Relaxed structures: Fm-3m NaCl(100) on Fm-3m LiCl(100)

4 cells of NaCl(100) on 5 of LiCl(100), with [01-1] along [01-3]; the film is strained by +2.4% and +2.4% in the plane and −0.7% along its normal. The learned potential PET-MAD placed the film on the substrate, for up to three pairs of terminations. DFT then relaxed up to 6 Å on each side of the interface, with the rest of the substrate held and the rest of the film rigid, and the same atoms of each slab alone.

The interface (68 Cl, 40 Li and 28 Na atoms), relaxed in r2SCAN+rVV10:
136
Lattice="3.5939 7.1879 0 -7.1879 3.5939 0 0 0 51.2" pbc="T T F"
Cl -3.591 3.591 6.815
Cl 0.003 3.591 6.815
Cl -3.591 7.185 6.815
Cl 0.003 7.185 6.815
Cl -3.591 10.779 6.815
Li -1.794 1.8 6.991
Li -5.388 5.394 6.991
Li -1.794 5.394 6.991
Li 1.8 5.394 6.991
Li -1.794 8.988 6.991
Cl -1.797 1.795 9.422
Li -7.179 3.6 9.356
Li -3.585 3.6 9.356
Li 0.009 3.6 9.356
Cl -5.391 5.388 9.422
Cl -1.797 5.388 9.422
Cl 1.797 5.388 9.422
Li -3.585 7.194 9.356
Li 0.009 7.194 9.356
Cl -1.797 8.982 9.422
Cl 0 0 11.94
Li -1.797 1.797 11.94
Cl -3.594 3.594 11.94
Cl 0 3.594 11.94
Li -5.391 5.391 11.94
Li -1.797 5.391 11.94
Li 1.797 5.391 11.94
Cl -3.594 7.188 11.94
Cl 0 7.188 11.94
Li -1.797 8.985 11.94
Li 0 0 14.482
Cl -1.797 1.797 14.482
Li -3.594 3.594 14.482
Li 0 3.594 14.482
Cl -5.391 5.391 14.482
Cl -1.797 5.391 14.482
Cl 1.797 5.391 14.482
Li -3.594 7.188 14.482
Li 0 7.188 14.482
Cl -1.797 8.985 14.482
Cl 0 0 17.023
Li -1.797 1.797 17.023
Cl -3.594 3.594 17.023
Cl 0 3.594 17.023
Li -5.391 5.391 17.023
Li -1.797 5.391 17.023
Li 1.797 5.391 17.023
Cl -3.594 7.188 17.023
Cl 0 7.188 17.023
Li -1.797 8.985 17.023
Li 0 0 19.564
Cl -1.797 1.797 19.564
Li -3.594 3.594 19.564
Li 0 3.594 19.564
Cl -5.391 5.391 19.564
Cl -1.797 5.391 19.564
Cl 1.797 5.391 19.564
Li -3.594 7.188 19.564
Li 0 7.188 19.564
Cl -1.797 8.985 19.564
Li -1.806 1.799 22.083
Cl -7.153 3.594 22.073
Cl -3.623 3.606 22.084
Cl 0.003 3.624 22.083
Li -1.853 5.4 22.141
Li 1.854 5.377 22.139
Li -5.378 5.455 22.133
Cl -3.59 7.187 22.14
Cl -0.006 7.152 22.076
Li -1.812 8.94 22.143
Li -0.006 0.098 24.449
Cl -1.811 1.798 24.503
Li -3.659 3.56 24.486
Li -0.075 3.613 24.473
Li 0.066 7.152 24.463
Cl -5.473 5.466 24.747
Cl 1.878 5.478 24.726
Cl -1.712 8.926 24.732
Cl -1.857 5.301 24.765
Li -3.568 7.207 25.043
Cl -3.474 7.226 27.587
Na 1.061 2.657 27.8
Cl -5.204 3.62 27.83
Na -2.481 4.529 27.793
Cl 0.133 5.432 27.837
Na 2.787 6.31 27.813
Na -0.753 8.176 27.818
Cl -1.62 1.818 27.873
Na -3.446 7.212 30.519
Na -1.642 1.826 30.56
Cl 1.074 2.733 30.556
Na -5.234 3.623 30.552
Cl -2.548 4.538 30.559
Na 0.154 5.415 30.561
Cl 2.863 6.3 30.559
Cl -0.768 8.103 30.562
Cl -1.643 1.828 33.312
Na 1.052 2.726 33.312
Cl -5.237 3.625 33.312
Na -2.542 4.523 33.312
Cl 0.154 5.422 33.312
Na 2.849 6.32 33.312
Cl -3.44 7.219 33.312
Na -0.745 8.117 33.312
Na -1.643 1.828 36.068
Cl 1.052 2.726 36.068
Na -5.237 3.625 36.068
Cl -2.542 4.523 36.068
Na 0.154 5.422 36.068
Cl 2.849 6.32 36.068
Na -3.44 7.219 36.068
Cl -0.745 8.117 36.068
Cl -1.643 1.828 38.823
Na 1.052 2.726 38.823
Cl -5.237 3.625 38.823
Na -2.542 4.523 38.823
Cl 0.154 5.422 38.823
Na 2.849 6.32 38.823
Cl -3.44 7.219 38.823
Na -0.745 8.117 38.823
Na -1.632 1.836 41.598
Cl 1.052 2.727 41.568
Na -5.226 3.633 41.598
Cl -2.542 4.524 41.568
Na 0.165 5.43 41.598
Cl 2.849 6.321 41.568
Na -3.429 7.227 41.598
Cl -0.745 8.118 41.568
Na 1.054 2.729 44.284
Na -2.54 4.526 44.284
Na 2.851 6.323 44.284
Na -0.743 8.12 44.284
Cl -1.642 1.828 44.385
Cl -5.236 3.625 44.385
Cl 0.155 5.422 44.385
Cl -3.439 7.219 44.385

The strained slab of Fm-3m NaCl(100) alone (28 Cl and 28 Na atoms), relaxed in r2SCAN+rVV10:
56
Lattice="3.5939 7.1879 0 -7.1879 3.5939 0 0 0 30.24" pbc="T T F"
Cl -1.644 1.831 6.808
Cl -5.24 3.627 6.804
Cl 0.154 5.423 6.805
Cl -3.44 7.222 6.805
Na 1.042 2.735 6.905
Na -2.541 4.527 6.909
Na 2.856 6.326 6.908
Na -0.744 8.118 6.907
Na -1.646 1.831 9.582
Cl 1.051 2.73 9.619
Na -5.237 3.629 9.583
Cl -2.543 4.526 9.617
Na 0.154 5.424 9.582
Cl 2.849 6.323 9.619
Na -3.438 7.223 9.584
Cl -0.746 8.119 9.618
Cl -1.643 1.828 12.364
Na 1.052 2.726 12.364
Cl -5.237 3.625 12.364
Na -2.542 4.523 12.364
Cl 0.154 5.422 12.364
Na 2.849 6.32 12.364
Cl -3.44 7.219 12.364
Na -0.745 8.117 12.364
Na -1.643 1.828 15.119
Cl 1.052 2.726 15.119
Na -5.237 3.625 15.119
Cl -2.542 4.523 15.119
Na 0.154 5.422 15.119
Cl 2.849 6.32 15.119
Na -3.44 7.219 15.119
Cl -0.745 8.117 15.119
Cl -1.643 1.828 17.874
Na 1.052 2.726 17.874
Cl -5.237 3.625 17.874
Na -2.542 4.523 17.874
Cl 0.154 5.422 17.874
Na 2.849 6.32 17.874
Cl -3.44 7.219 17.874
Na -0.745 8.117 17.874
Na -1.632 1.836 20.65
Cl 1.052 2.727 20.619
Na -5.226 3.633 20.65
Cl -2.542 4.524 20.619
Na 0.165 5.43 20.65
Cl 2.849 6.321 20.619
Na -3.429 7.227 20.65
Cl -0.745 8.118 20.619
Na 1.054 2.729 23.335
Na -2.54 4.526 23.335
Na 2.851 6.323 23.335
Na -0.743 8.12 23.335
Cl -1.642 1.828 23.436
Cl -5.236 3.625 23.436
Cl 0.155 5.422 23.436
Cl -3.439 7.219 23.436
